Relaxed surfaces of ThW2O8 (I4/m)

Miller indices refer to the conventional cell with roughly a = 6.7 Å, c = 9.7 Å. A slab's termination, or an adsorbate's site, needn't be the most stable one. Unless it was free, the lattice is the bulk crystal's, which may come from another functional.

A (101) slab (16 O, 2 Th and 4 W atoms), relaxed in r2SCAN+rVV10:
22
Lattice="6.6072 0 0 -3.3036 5.8847 0 0 0 27.2829" pbc="T T F"
O -0.122 3.986 7.702
W 0.042 3.981 9.394
O 1.574 4.874 9.791
O 0.169 2.246 9.917
O -1.417 4.836 10.077
Th -0.016 0.101 10.916
O 4.587 1.331 11.336
O 3.148 3.771 11.864
O 1.801 1.184 12.023
W 3.313 2.066 12.314
O 6.166 0.218 13.25
O 3.745 1.957 14.033
W -0.01 0.109 14.969
O 1.503 0.991 15.26
O 3.459 4.289 15.419
O 5.324 0.844 15.947
Th 3.32 2.075 16.367
O 1.417 3.224 17.206
O -0.169 5.814 17.366
O -1.574 3.186 17.492
W -0.042 4.079 17.889
O 0.122 4.075 19.58

A (301) slab (40 O, 5 Th and 10 W atoms), relaxed in r2SCAN+rVV10:
55
Lattice="6.6072 0 0 -3.3036 14.9786 0 0 0 28.4527" pbc="T T F"
O -0.291 2.504 7.818
O 1.533 4.156 9.225
W 0.054 3.111 9.369
O 0.243 8.996 9.362
O 5.026 6.882 9.837
O 5.184 4.026 9.918
O 0.168 11.922 9.964
Th 3.281 5.393 10.212
O 0.385 1.698 10.452
O 1.383 6.69 10.527
W -0.105 7.755 10.468
O -1.522 13.772 11.287
W -0.061 12.688 11.463
O 2.751 3.716 11.706
O 1.451 13.662 11.795
O 4.635 1.539 11.932
Th 0.01 0.038 12.067
O -0.422 8.496 12.075
O 3.784 6.345 12.231
W 3.29 2.349 12.723
O -0.312 11.411 12.704
O 1.958 1.199 12.955
O 1.879 8.136 13.527
O 3.687 13.215 13.575
W 3.297 7.116 13.77
O 1.997 10.881 14.065
O 6.081 0.988 14.179
Th 0 9.5 14.226
O 3.83 3.033 14.274
O 4.61 8.119 14.388
W 3.311 11.884 14.683
O 2.92 5.785 14.878
O -1.879 10.864 14.926
O 1.346 2.822 15.498
W 0.014 1.672 15.73
O 0.312 7.589 15.749
O 2.823 12.655 16.222
Th 3.294 3.984 16.386
O 0.422 10.504 16.378
O 5.276 2.483 16.521
O 0.553 0.306 16.747
O 5.157 5.338 16.658
W 0.061 6.312 16.99
O 1.522 5.228 17.166
O -1.383 12.309 17.926
O 2.919 2.323 18.001
W 0.105 11.245 17.985
Th 3.327 13.607 18.241
O -0.168 7.078 18.489
O 1.424 14.974 18.534
O 1.581 12.118 18.616
W 3.25 0.91 19.084
O -0.243 10.004 19.091
O -1.533 14.844 19.228
O 3.594 1.517 20.635

A (123) slab (40 O, 5 Th and 10 W atoms), relaxed in r2SCAN+rVV10:
55
Lattice="6.7486 0 0 -3.2344 14.4158 0 0 0 26.16" pbc="T T F"
O 0.246 2.002 7.904
O -1.189 6.65 8.043
O 1.804 6.838 8.257
O 1.778 4.122 8.905
Th 3.654 5.475 8.953
W 0.213 7.286 8.988
O 3.46 13.857 8.962
O 5.442 4.027 9.112
W 0.281 3.108 9.191
O 0.098 9.073 9.27
O 3.891 7.457 10.068
O -1.491 12.006 10.156
O 2.272 11.701 10.34
W 3.665 12.875 10.334
O 0.143 6.522 10.532
O 0.434 2.216 10.733
Th 0.26 10.734 10.928
O 3.424 4.897 11.137
O 2.036 9.129 11.477
W 3.648 8.41 11.55
O -1.823 9.629 11.616
O -3.097 13.939 11.785
O 0.414 12.799 12.115
O 5.238 3.033 12.408
O 2.419 2.587 12.626
W 3.676 3.823 12.555
O 3.762 7.314 12.938
Th 0.28 1.577 13.08
O 0.312 10.256 13.222
O 4.889 0.567 13.534
W 0.398 13.746 13.605
O 2.071 0.121 13.752
O 3.66 4.771 14.046
O 0.422 3.631 14.375
O -0.852 7.941 14.544
W 0.426 9.159 14.61
O 2.038 8.441 14.683
O 0.65 12.673 15.023
Th 3.814 6.836 15.232
O 0.126 0.938 15.427
O 3.93 11.047 15.628
W 0.409 4.695 15.826
O 1.802 5.869 15.82
O -1.184 5.563 16.004
O 0.183 10.112 16.092
O 3.976 8.496 16.89
W 0.278 0.046 16.969
O -1.368 13.542 17.048
O 0.614 3.713 17.198
W 3.86 10.284 17.172
Th 0.42 12.094 17.207
O 2.295 13.448 17.255
O 2.27 10.732 17.903
O -1.486 10.92 18.117
O 0.314 1.152 18.256

A (100) slab (32 O, 4 Th and 8 W atoms), relaxed in r2SCAN+rVV10:
44
Lattice="6.6072 0 0 0 9.7398 0 0 0 28.3084" pbc="T T F"
O 6.46 1.458 7.727
O 6.46 8.282 7.727
O 1.531 3.476 8.787
O 1.531 6.264 8.787
W 0.049 2.467 9.08
W 0.049 7.273 9.08
O 5.133 3.455 9.233
O 5.133 6.284 9.233
Th 3.272 4.87 9.409
O 0.31 1.449 10.543
O 0.31 8.291 10.543
O 2.924 3.503 11.217
O 2.924 6.237 11.217
O 4.656 1.388 12.112
O 4.656 8.352 12.112
Th 6.599 0 12.378
W 3.301 2.419 12.582
W 3.301 7.32 12.582
O 1.9 1.395 12.932
O 1.9 8.345 12.932
O 3.73 3.424 13.972
O 3.73 6.316 13.972
O 6.181 1.446 14.336
O 6.181 8.294 14.336
O 1.404 3.475 15.377
O 1.404 6.265 15.377
W 0.003 2.451 15.727
W 0.003 7.289 15.727
Th 3.312 4.87 15.931
O 5.255 3.482 16.196
O 5.255 6.257 16.196
O 0.38 1.367 17.092
O 0.38 8.373 17.092
O 2.993 3.421 17.766
O 2.993 6.319 17.766
Th 0.031 0 18.899
O 4.778 1.414 19.076
O 4.778 8.325 19.076
W 3.254 2.403 19.228
W 3.254 7.337 19.228
O 1.772 1.394 19.522
O 1.772 8.346 19.522
O 3.45 3.412 20.581
O 3.45 6.328 20.581

A (101) slab (24 O, 3 Th and 6 W atoms), relaxed in r2SCAN+rVV10 with the first 13 atoms held:
33
Lattice="6.6072 0 0 -3.3036 5.8847 0 0 0 32.7507" pbc="T T F"
O 6.17 0.083 13.278
O 3.741 2.092 14.005
W 0 0.16 15.008
O 1.389 1.263 15.227
O 3.741 4.409 15.576
O 5.218 0.772 15.952
Th 3.304 2.175 16.375
O 1.389 3.579 16.799
O -0.438 5.827 17.174
O -1.389 3.088 17.523
W 0 4.191 17.742
O 2.866 2.259 18.746
O 0.438 4.268 19.473
O -0.131 3.938 7.695
W 0.049 3.977 9.385
O 1.572 4.901 9.741
O 0.189 2.254 9.95
O -1.409 4.84 10.06
Th -0.012 0.082 10.91
O 4.602 1.292 11.373
O 3.101 3.723 11.729
O 1.803 1.126 12.061
W 3.3 2.057 12.289
W 3.307 2.294 20.461
O -1.803 3.225 20.69
O 3.506 0.628 21.022
O 2.005 3.059 21.378
Th 0.012 4.269 21.841
O -1.895 5.396 22.69
O -0.189 2.097 22.801
O 1.731 5.334 23.01
W -0.049 0.374 23.366
O 0.131 0.413 25.055
